Relaxed structures from a DFT study of the etch step *Zr + *OH + HBr(g) → *Zr-Br + H2O(g) (HBr turning OH into H2O) on hydroxylated monoclinic ZrO2(-111), with 2.3 terminal OH, 2.3 bridging OH and 2.3 H2O per nm²

They can include metastable forms, forms that only their symmetry keeps from distorting, and reference structures, such as a clean host or a free molecule. Many lattices were held, and may come from another functional. Learned potentials proposed many of the starting structures, and made any amorphous part.

A slab (1 Br, 25 H, 84 O and 36 Zr atoms), relaxed in r2SCAN+rVV10 with the first 54 atoms held:
146
Lattice="11.9703 0 0 -4.9808 11.1149 0 0 0 27.5" pbc="T T F"
H 5.86 0.413 6.001
H 0.212 4.119 6
H 6.529 7.819 6
H 2.756 1.686 6.136
H 9.077 5.382 6.142
H 3.428 9.094 6.138
O 3.111 2.58 6.241
H 2.304 3.185 6.204
O -2.541 6.278 6.242
H 8.622 6.88 6.203
O 3.781 9.988 6.242
H 2.974 10.592 6.203
O 6.649 0.411 6.551
O 0.999 4.117 6.552
O 7.317 7.815 6.551
H 7.423 2.475 6.791
H 1.771 6.178 6.792
H -3.879 9.885 6.791
O 7.936 3.178 7.227
O 2.284 6.882 7.227
O -3.366 10.587 7.227
O 10.723 0.509 7.805
O 5.073 4.215 7.805
O -0.578 7.92 7.805
O 4.259 0.51 7.94
O -1.391 4.214 7.941
O 4.928 7.92 7.941
Zr 9.599 2.321 8.351
Zr 3.822 2.596 8.441
Zr 3.948 6.026 8.35
Zr -1.828 6.301 8.441
Zr -1.702 9.731 8.35
Zr 4.492 10.006 8.441
O 8.315 0.715 8.514
O 2.665 4.42 8.515
O -2.986 8.125 8.513
Zr 6.312 0.16 8.611
O 1.773 2 8.565
Zr 0.662 3.865 8.612
O 8.094 5.705 8.568
Zr 6.982 7.569 8.611
O 2.442 9.41 8.565
Zr 0.514 0.441 8.912
Zr 6.833 4.146 8.912
Zr 1.183 7.851 8.911
O 5.869 2.146 9.228
O 0.219 5.851 9.228
O 6.539 9.556 9.228
O -0.573 2.288 9.497
O 5.747 5.994 9.497
O 0.096 9.698 9.497
O 8.567 3.174 9.825
O 2.917 6.88 9.825
O -2.733 10.584 9.825
O 3.769 2.892 10.494
O -1.88 6.587 10.489
O 4.439 10.289 10.501
O 6.674 0.198 10.88
O 1.024 3.898 10.878
O 7.339 7.621 10.889
O 0.224 0.327 11.047
O 0.889 7.741 11.047
O 6.537 4.041 11.052
Zr 5.523 2.049 11.398
Zr -0.127 5.74 11.394
Zr 6.177 9.453 11.399
O 4.248 0.459 11.651
Zr -0.257 2.339 11.662
O -1.392 4.155 11.677
Zr 6.057 6.058 11.705
O 4.917 7.869 11.682
Zr 0.411 9.752 11.656
O 9.73 1.73 11.816
Zr 8.588 3.551 11.84
O 4.085 5.44 11.849
O -1.575 9.147 11.831
Zr -2.704 10.978 11.836
Zr 2.938 7.255 11.855
Zr 8.466 0.154 12.083
Zr 2.821 3.845 12.084
Zr -2.826 7.549 12.063
O 1.779 1.856 12.45
O 8.112 5.562 12.429
O 2.452 9.265 12.447
O 7.308 2.003 12.607
O 1.665 5.698 12.606
O -3.996 9.409 12.642
O 4.569 3 12.986
O -1.078 6.707 12.965
O 5.269 10.439 13
O -0.28 2.615 13.707
O 6.08 6.394 13.742
O 0.392 10.1 13.683
O 8.908 3.603 13.993
O 3.264 7.311 14.039
O -2.422 11.019 13.987
O 8.104 0.058 14.211
O 2.436 3.717 14.232
O -3.169 7.434 14.219
Zr 1.488 1.74 14.611
Zr 7.831 5.432 14.561
Zr 2.149 9.165 14.577
Zr -3.648 9.421 14.79
O 5.659 1.448 14.949
Zr 7.664 2.018 14.877
O 0.011 5.16 14.914
Zr 2.027 5.712 14.859
O 0.9 7.592 14.902
Zr 4.513 3.29 15.035
O 6.577 3.872 14.991
Zr -1.128 6.984 15.009
O 6.344 8.855 15.016
Zr 5.182 10.731 15.041
O 0.276 0.139 15.146
Zr -1.272 3.568 15.174
Zr -0.621 10.99 15.163
Zr 5.004 7.294 15.287
O 9.707 1.676 15.546
O 4.076 5.311 15.472
O -1.641 9.103 15.564
O 3.916 9.167 15.616
O 3.249 1.665 15.682
O -2.369 5.374 15.688
O 0.424 2.773 16.262
O 6.891 6.455 16.251
O 1.044 10.126 16.266
H 0.937 3.476 16.699
H 1.558 10.831 16.705
O 7.318 1.699 16.935
O 1.669 5.515 16.912
H 7.6 7.832 16.858
H 6.656 5.964 17.047
O -3.875 8.699 16.977
H 0.38 6.414 17.24
O -0.429 7.035 17.213
H 6 2.603 17.311
O 5.12 3.099 17.268
H -0.048 7.922 17.304
H -2.995 8.484 17.317
O 5.499 10.499 17.349
H 8.114 1.667 17.476
H 2.437 5.697 17.473
H 5.182 9.617 17.639
H 6.429 10.543 17.605
H 5.215 3.936 17.738
Br 4.546 7.287 18.049

A slab (1 Br, 23 H, 83 O and 36 Zr atoms), relaxed in r2SCAN+rVV10 with the first 54 atoms held:
143
Lattice="11.9703 0 0 -4.9808 11.1149 0 0 0 27.5" pbc="T T F"
H 5.86 0.413 6.001
H 0.212 4.119 6
H 6.529 7.819 6
H 2.756 1.686 6.136
H 9.077 5.382 6.142
H 3.428 9.094 6.138
O 3.111 2.58 6.241
H 2.304 3.185 6.204
O -2.541 6.278 6.242
H 8.622 6.88 6.203
O 3.781 9.988 6.242
H 2.974 10.592 6.203
O 6.649 0.411 6.551
O 0.999 4.117 6.552
O 7.317 7.815 6.551
H 7.423 2.475 6.791
H 1.771 6.178 6.792
H -3.879 9.885 6.791
O 7.936 3.178 7.227
O 2.284 6.882 7.227
O -3.366 10.587 7.227
O 10.723 0.509 7.805
O 5.073 4.215 7.805
O -0.578 7.92 7.805
O 4.259 0.51 7.94
O -1.391 4.214 7.941
O 4.928 7.92 7.941
Zr 9.599 2.321 8.351
Zr 3.822 2.596 8.441
Zr 3.948 6.026 8.35
Zr -1.828 6.301 8.441
Zr -1.702 9.731 8.35
Zr 4.492 10.006 8.441
O 8.315 0.715 8.514
O 2.665 4.42 8.515
O -2.986 8.125 8.513
Zr 6.312 0.16 8.611
O 1.773 2 8.565
Zr 0.662 3.865 8.612
O 8.094 5.705 8.568
Zr 6.982 7.569 8.611
O 2.442 9.41 8.565
Zr 0.514 0.441 8.912
Zr 6.833 4.146 8.912
Zr 1.183 7.851 8.911
O 5.869 2.146 9.228
O 0.219 5.851 9.228
O 6.539 9.556 9.228
O -0.573 2.288 9.497
O 5.747 5.994 9.497
O 0.096 9.698 9.497
O 8.567 3.174 9.825
O 2.917 6.88 9.825
O -2.733 10.584 9.825
O 3.777 2.914 10.488
O -1.87 6.604 10.483
O 4.445 10.31 10.505
O 6.682 0.198 10.883
O 1.027 3.902 10.875
O 7.342 7.635 10.888
O 0.222 0.332 11.047
O 6.532 4.041 11.055
O 0.889 7.748 11.05
Zr 5.526 2.051 11.394
Zr -0.122 5.741 11.394
Zr 6.169 9.457 11.39
O 4.245 0.453 11.582
O -1.402 4.158 11.636
O 4.906 7.868 11.631
Zr -0.264 2.349 11.664
Zr 6.059 6.068 11.709
Zr 0.407 9.759 11.661
O 9.737 1.727 11.849
Zr 8.584 3.562 11.841
Zr -2.694 11.004 11.823
O 4.101 5.434 11.899
Zr 2.939 7.26 11.861
O -1.571 9.154 11.869
Zr 8.464 0.155 12.098
Zr 2.819 3.841 12.08
Zr -2.817 7.539 12.052
O 1.771 1.872 12.436
O 8.108 5.573 12.411
O 2.445 9.277 12.445
O 7.312 1.996 12.602
O 1.666 5.701 12.598
O -3.995 9.427 12.639
O 4.512 2.889 12.991
O -1.091 6.672 12.967
O 5.265 10.385 13.028
O -0.252 2.695 13.703
O 6.119 6.537 13.73
O 0.404 10.191 13.698
O 8.945 3.628 13.983
O 3.274 7.34 14.033
O -2.377 11.074 13.96
O 8.098 0.076 14.237
O 2.445 3.748 14.24
O -3.154 7.455 14.201
Zr 1.511 1.78 14.599
O 6.511 3.885 14.637
Zr 7.827 5.452 14.561
Zr 2.166 9.172 14.565
Zr -3.638 9.456 14.706
Zr 2.03 5.753 14.848
O 0.871 7.622 14.799
Zr 7.68 2.074 14.853
Zr 4.529 3.332 15.029
O 0.017 5.188 14.979
Zr -1.144 6.997 15.021
O 0.29 0.185 15.079
Zr 5.202 10.752 15.061
O 5.724 1.465 15.185
Zr -1.272 3.59 15.188
Zr -0.625 11.018 15.196
Zr 5.05 7.303 15.325
O 6.457 8.904 15.276
O 4.078 5.359 15.441
O 9.748 1.653 15.498
O -1.768 9.172 15.621
O 3.942 9.163 15.602
O 3.261 1.693 15.696
O -2.374 5.404 15.678
O 6.787 6.259 16.195
O 0.422 2.764 16.28
O 0.982 9.989 16.294
H 0.938 3.448 16.735
O 7.662 2.741 16.834
O 1.74 5.719 16.909
H 1.499 10.514 16.916
H 7.039 6.408 17.111
H 6.213 3.224 17.215
O 5.242 3.522 17.184
H 0.448 6.574 17.213
O -0.407 7.133 17.173
H -0.111 8.053 17.267
H 8.312 2.388 17.447
H 5.236 4.468 17.394
O 5.294 10.637 17.396
H 2.512 5.907 17.461
H 5.168 9.714 17.712
H 6.051 11.012 17.858
Br 4.645 7.402 18.1

A slab (1 Br, 23 H, 83 O and 36 Zr atoms), relaxed in r2SCAN+rVV10 with the first 54 atoms held:
143
Lattice="11.9703 0 0 -4.9808 11.1149 0 0 0 27.5" pbc="T T F"
H 5.86 0.41 6
H 0.21 4.12 6
H 6.53 7.82 6
H 2.76 1.69 6.14
H 9.08 5.38 6.14
H 3.43 9.09 6.14
O 3.11 2.58 6.24
H 2.3 3.19 6.2
O -2.54 6.28 6.24
H 8.62 6.88 6.2
O 3.78 9.99 6.24
H 2.97 10.59 6.2
O 6.65 0.41 6.55
O 1 4.12 6.55
O 7.32 7.81 6.55
H 7.42 2.47 6.79
H 1.77 6.18 6.79
H -3.88 9.88 6.79
O 7.94 3.18 7.23
O 2.28 6.88 7.23
O -3.37 10.59 7.23
O 10.72 0.51 7.81
O 5.07 4.21 7.8
O -0.58 7.92 7.8
O 4.26 0.51 7.94
O -1.39 4.21 7.94
O 4.93 7.92 7.94
Zr 9.6 2.32 8.35
Zr 3.82 2.6 8.44
Zr 3.95 6.03 8.35
Zr -1.83 6.3 8.44
Zr -1.7 9.73 8.35
Zr 4.49 10.01 8.44
O 8.32 0.72 8.51
O 2.67 4.42 8.51
O -2.99 8.13 8.51
Zr 6.31 0.16 8.61
O 1.77 2 8.57
Zr 0.66 3.86 8.61
O 8.09 5.7 8.57
Zr 6.98 7.57 8.61
O 2.44 9.41 8.57
Zr 0.51 0.44 8.91
Zr 6.83 4.15 8.91
Zr 1.18 7.85 8.91
O 5.87 2.15 9.23
O 0.22 5.85 9.23
O 6.54 9.56 9.23
O -0.57 2.29 9.5
O 5.75 5.99 9.5
O 0.1 9.7 9.5
O 8.57 3.17 9.83
O 2.92 6.88 9.83
O -2.73 10.58 9.83
O 3.773 2.899 10.495
O -1.873 6.606 10.495
O 4.442 10.312 10.49
O 6.676 0.202 10.875
O 1.031 3.919 10.884
O 7.346 7.608 10.877
O 0.221 0.336 11.047
O 6.542 4.042 11.051
O 0.894 7.74 11.052
Zr 5.522 2.045 11.401
Zr -0.135 5.75 11.402
Zr 6.188 9.456 11.4
O -1.402 4.165 11.642
O 4.917 7.869 11.646
O 4.252 0.457 11.657
Zr -0.254 2.35 11.661
Zr 6.066 6.052 11.666
Zr 0.416 9.757 11.664
Zr 8.591 3.559 11.849
Zr 2.942 7.271 11.848
O -1.559 9.141 11.85
Zr -2.711 10.967 11.845
O 9.744 1.738 11.858
O 4.083 5.446 11.855
Zr 8.47 0.15 12.081
Zr 2.828 3.85 12.085
Zr -2.831 7.559 12.083
O 1.783 1.862 12.441
O 8.111 5.566 12.449
O 2.457 9.275 12.448
O 7.312 1.999 12.611
O -3.989 9.404 12.606
O 1.659 5.708 12.653
O 4.56 2.993 12.987
O -1.076 6.688 13.001
O 5.228 10.403 12.981
O -0.236 2.747 13.691
O 6.086 6.434 13.688
O 0.427 10.105 13.694
O 8.921 3.619 14.007
O 3.254 7.339 14.004
O -2.388 11.026 13.992
O 8.114 0.046 14.242
O 2.452 3.743 14.249
O -3.179 7.456 14.24
Zr 1.502 1.751 14.586
Zr 7.822 5.463 14.594
Zr 2.169 9.17 14.603
Zr 2.036 5.738 14.841
O 0.238 0.187 14.881
Zr 7.674 2.034 14.869
O 6.566 3.898 14.924
Zr -3.629 9.441 14.858
O 5.668 1.472 14.959
Zr 4.513 3.304 15.041
Zr -1.135 7.014 15.045
O 0.926 7.588 14.988
O 6.335 8.887 14.962
Zr 5.183 10.719 15.032
O 0.052 5.184 15.068
Zr -1.264 3.579 15.18
Zr 5.053 7.297 15.172
Zr -0.606 11.001 15.16
O 9.721 1.685 15.54
O 4.086 5.378 15.455
O -1.578 9.102 15.523
O 3.254 1.678 15.688
O -2.378 5.398 15.693
O 3.935 9.108 15.697
O 0.368 2.642 16.282
O 6.726 6.446 16.27
O 1.057 10.141 16.282
H 7.237 7.15 16.71
H 1.57 10.84 16.728
H 0.893 3.261 16.823
O 7.333 1.784 16.929
O -3.963 9.192 16.919
O 5.174 3.242 17.235
O 5.917 10.768 17.219
H 11.269 0.546 17.296
H 6.028 2.704 17.277
O -0.661 7.241 17.299
H -0.241 8.116 17.325
H 6.713 10.151 17.271
H 8.118 1.775 17.487
H 5.396 4.141 17.513
H -3.178 9.169 17.476
Br 1.9 5.394 17.619
H 0.05 6.611 17.579

A slab (1 Br, 23 H, 83 O and 36 Zr atoms), relaxed in r2SCAN+rVV10 with the first 54 atoms held:
143
Lattice="11.9703 0 0 -4.9808 11.1149 0 0 0 27.5" pbc="T T F"
H 5.86 0.41 6
H 0.21 4.12 6
H 6.53 7.82 6
H 2.76 1.69 6.14
H 9.08 5.38 6.14
H 3.43 9.09 6.14
O 3.11 2.58 6.24
H 2.3 3.19 6.2
O -2.54 6.28 6.24
H 8.62 6.88 6.2
O 3.78 9.99 6.24
H 2.97 10.59 6.2
O 6.65 0.41 6.55
O 1 4.12 6.55
O 7.32 7.81 6.55
H 7.42 2.47 6.79
H 1.77 6.18 6.79
H -3.88 9.88 6.79
O 7.94 3.18 7.23
O 2.28 6.88 7.23
O -3.37 10.59 7.23
O 10.72 0.51 7.81
O 5.07 4.21 7.8
O -0.58 7.92 7.8
O 4.26 0.51 7.94
O -1.39 4.21 7.94
O 4.93 7.92 7.94
Zr 9.6 2.32 8.35
Zr 3.82 2.6 8.44
Zr 3.95 6.03 8.35
Zr -1.83 6.3 8.44
Zr -1.7 9.73 8.35
Zr 4.49 10.01 8.44
O 8.32 0.72 8.51
O 2.67 4.42 8.51
O -2.99 8.13 8.51
Zr 6.31 0.16 8.61
O 1.77 2 8.57
Zr 0.66 3.86 8.61
O 8.09 5.7 8.57
Zr 6.98 7.57 8.61
O 2.44 9.41 8.57
Zr 0.51 0.44 8.91
Zr 6.83 4.15 8.91
Zr 1.18 7.85 8.91
O 5.87 2.15 9.23
O 0.22 5.85 9.23
O 6.54 9.56 9.23
O -0.57 2.29 9.5
O 5.75 5.99 9.5
O 0.1 9.7 9.5
O 8.57 3.17 9.83
O 2.92 6.88 9.83
O -2.73 10.58 9.83
O 3.778 2.912 10.492
O -1.877 6.614 10.491
O 4.442 10.303 10.49
O 6.678 0.202 10.874
O 1.031 3.91 10.876
O 7.343 7.607 10.885
O 0.889 7.747 11.047
O 0.223 0.334 11.05
O 6.545 4.049 11.051
Zr 5.521 2.049 11.399
Zr -0.135 5.751 11.399
Zr 6.191 9.456 11.404
O 4.249 0.463 11.643
O -1.402 4.162 11.63
Zr -0.246 2.348 11.659
Zr 6.065 6.06 11.686
O 4.924 7.861 11.667
Zr 0.414 9.763 11.664
Zr 8.596 3.549 11.833
Zr 2.934 7.27 11.846
Zr -2.71 10.971 11.847
O 9.749 1.728 11.857
O 4.098 5.453 11.874
O -1.558 9.149 11.853
Zr 8.471 0.144 12.077
Zr 2.824 3.859 12.081
Zr -2.827 7.571 12.085
O 1.8 1.866 12.438
O 8.115 5.564 12.44
O 2.448 9.276 12.446
O 7.314 2 12.607
O 1.665 5.713 12.609
O -3.985 9.407 12.611
O 4.572 3.005 12.983
O -1.091 6.692 12.987
O 5.21 10.358 12.988
O -0.219 2.758 13.674
O 0.423 10.144 13.694
O 6.127 6.447 13.763
O 8.932 3.619 13.979
O 3.27 7.345 14.004
O -2.374 11.029 14.003
O 8.121 0.059 14.234
O 2.471 3.754 14.237
O -3.188 7.454 14.256
Zr 7.887 5.43 14.545
Zr 1.507 1.755 14.581
Zr 2.158 9.189 14.59
O 0.202 0.213 14.744
Zr 7.671 2.033 14.863
O 6.589 3.906 14.918
Zr 2.029 5.737 14.869
O 0.924 7.609 14.911
Zr -3.613 9.469 14.876
O 5.666 1.479 14.957
Zr 4.52 3.315 15.03
O 0.042 5.18 14.985
Zr -1.119 7.016 15.037
Zr 5.192 10.741 15.036
O 6.368 8.89 15.081
Zr -1.251 3.59 15.16
Zr 5.005 7.336 15.17
Zr -0.609 11.004 15.186
O 9.718 1.705 15.534
O 4.076 5.401 15.514
O -1.55 9.053 15.51
O 3.27 1.706 15.681
O -2.361 5.373 15.679
O 3.922 9.127 15.692
O 0.393 2.694 16.273
O 1.071 10.153 16.281
H 0.919 3.366 16.741
H 1.588 10.866 16.705
O 7.324 1.721 16.917
O 1.714 5.508 16.935
O -3.683 10.048 16.869
Br 6.776 6.418 17.07
O 5.208 3.29 17.227
O -0.415 7.01 17.237
H 6.86 10.518 17.222
O 5.923 10.93 17.188
H 11.069 0.767 17.267
H 6.004 2.673 17.271
H 0.405 6.419 17.277
H 5.575 4.176 17.394
H -0.084 7.909 17.375
H 8.105 1.722 17.48
H 2.503 5.513 17.486
H -3.125 9.587 17.502

A slab (1 Br, 23 H, 83 O and 36 Zr atoms), relaxed in r2SCAN+rVV10 with the first 54 atoms held:
143
Lattice="11.9703 0 0 -4.9808 11.1149 0 0 0 27.5" pbc="T T F"
H 5.86 0.413 6.001
H 0.212 4.119 6
H 6.529 7.819 6
H 2.756 1.686 6.136
H 9.077 5.382 6.142
H 3.428 9.094 6.138
O 3.111 2.58 6.241
H 2.304 3.185 6.204
O -2.541 6.278 6.242
H 8.622 6.88 6.203
O 3.781 9.988 6.242
H 2.974 10.592 6.203
O 6.649 0.411 6.551
O 0.999 4.117 6.552
O 7.317 7.815 6.551
H 7.423 2.475 6.791
H 1.771 6.178 6.792
H -3.879 9.885 6.791
O 7.936 3.178 7.227
O 2.284 6.882 7.227
O -3.366 10.587 7.227
O 10.723 0.509 7.805
O 5.073 4.215 7.805
O -0.578 7.92 7.805
O 4.259 0.51 7.94
O -1.391 4.214 7.941
O 4.928 7.92 7.941
Zr 9.599 2.321 8.351
Zr 3.822 2.596 8.441
Zr 3.948 6.026 8.35
Zr -1.828 6.301 8.441
Zr -1.702 9.731 8.35
Zr 4.492 10.006 8.441
O 8.315 0.715 8.514
O 2.665 4.42 8.515
O -2.986 8.125 8.513
Zr 6.312 0.16 8.611
O 1.773 2 8.565
Zr 0.662 3.865 8.612
O 8.094 5.705 8.568
Zr 6.982 7.569 8.611
O 2.442 9.41 8.565
Zr 0.514 0.441 8.912
Zr 6.833 4.146 8.912
Zr 1.183 7.851 8.911
O 5.869 2.146 9.228
O 0.219 5.851 9.228
O 6.539 9.556 9.228
O -0.573 2.288 9.497
O 5.747 5.994 9.497
O 0.096 9.698 9.497
O 8.567 3.174 9.825
O 2.917 6.88 9.825
O -2.733 10.584 9.825
O 3.77 2.9 10.488
O -1.875 6.587 10.487
O 4.443 10.298 10.505
O 6.679 0.192 10.884
O 1.023 3.903 10.875
O 7.341 7.629 10.89
O 0.224 0.329 11.048
O 0.889 7.744 11.05
O 6.534 4.042 11.052
Zr 5.525 2.053 11.395
Zr -0.123 5.739 11.397
Zr 6.171 9.455 11.393
O 4.251 0.458 11.625
Zr -0.259 2.344 11.661
O -1.397 4.156 11.662
Zr 6.058 6.065 11.707
O 4.911 7.87 11.656
Zr 0.409 9.751 11.663
O 9.737 1.723 11.834
Zr 8.586 3.554 11.843
O -1.58 9.15 11.839
Zr -2.695 10.997 11.825
O 4.093 5.443 11.87
Zr 2.939 7.259 11.863
Zr 8.466 0.15 12.092
Zr 2.819 3.849 12.079
Zr -2.815 7.537 12.054
O 1.778 1.868 12.439
O 8.106 5.563 12.42
O 2.447 9.269 12.453
O 7.311 1.995 12.596
O 1.663 5.701 12.605
O -3.996 9.418 12.642
O 4.545 2.973 12.975
O -1.077 6.696 12.972
O 5.276 10.397 13.027
O -0.262 2.654 13.702
O 6.099 6.477 13.741
O 0.37 10.094 13.698
O 8.923 3.606 13.99
O 3.263 7.319 14.044
O -2.395 11.053 13.965
O 8.103 0.061 14.218
O 2.441 3.734 14.233
O -3.159 7.441 14.201
Zr 1.502 1.764 14.606
Zr 7.824 5.441 14.567
Zr 2.156 9.165 14.581
Zr -3.642 9.44 14.712
O 6.554 3.855 14.833
Zr 7.662 2.023 14.861
O 0.006 5.179 14.94
Zr 2.029 5.735 14.862
O 0.882 7.61 14.899
O 5.654 1.444 14.97
Zr 4.511 3.306 15.023
Zr -1.145 6.988 15.03
O 0.285 0.172 15.105
Zr 5.198 10.748 15.065
Zr -1.269 3.579 15.172
Zr -0.628 11.001 15.183
Zr 5.043 7.289 15.334
O 6.444 8.892 15.253
O 9.725 1.678 15.533
O 4.074 5.335 15.469
O -1.771 9.135 15.63
O 3.95 9.159 15.588
O 3.252 1.681 15.701
O -2.382 5.379 15.688
O 6.802 6.286 16.206
O 0.425 2.777 16.268
O 1.04 10.118 16.273
H 0.938 3.479 16.707
H 1.552 10.808 16.732
O 7.343 1.816 16.924
O 1.695 5.569 16.916
H 7.041 6.481 17.116
O 5.192 3.306 17.218
H 0.401 6.443 17.237
O -0.449 7.008 17.213
H 6.038 2.762 17.28
H 5.423 4.22 17.44
H -0.155 7.913 17.395
O 5.279 10.626 17.392
H 8.139 1.763 17.464
H 2.466 5.727 17.478
H 5.122 9.709 17.712
H 6.034 10.987 17.87
Br 4.617 7.415 18.088
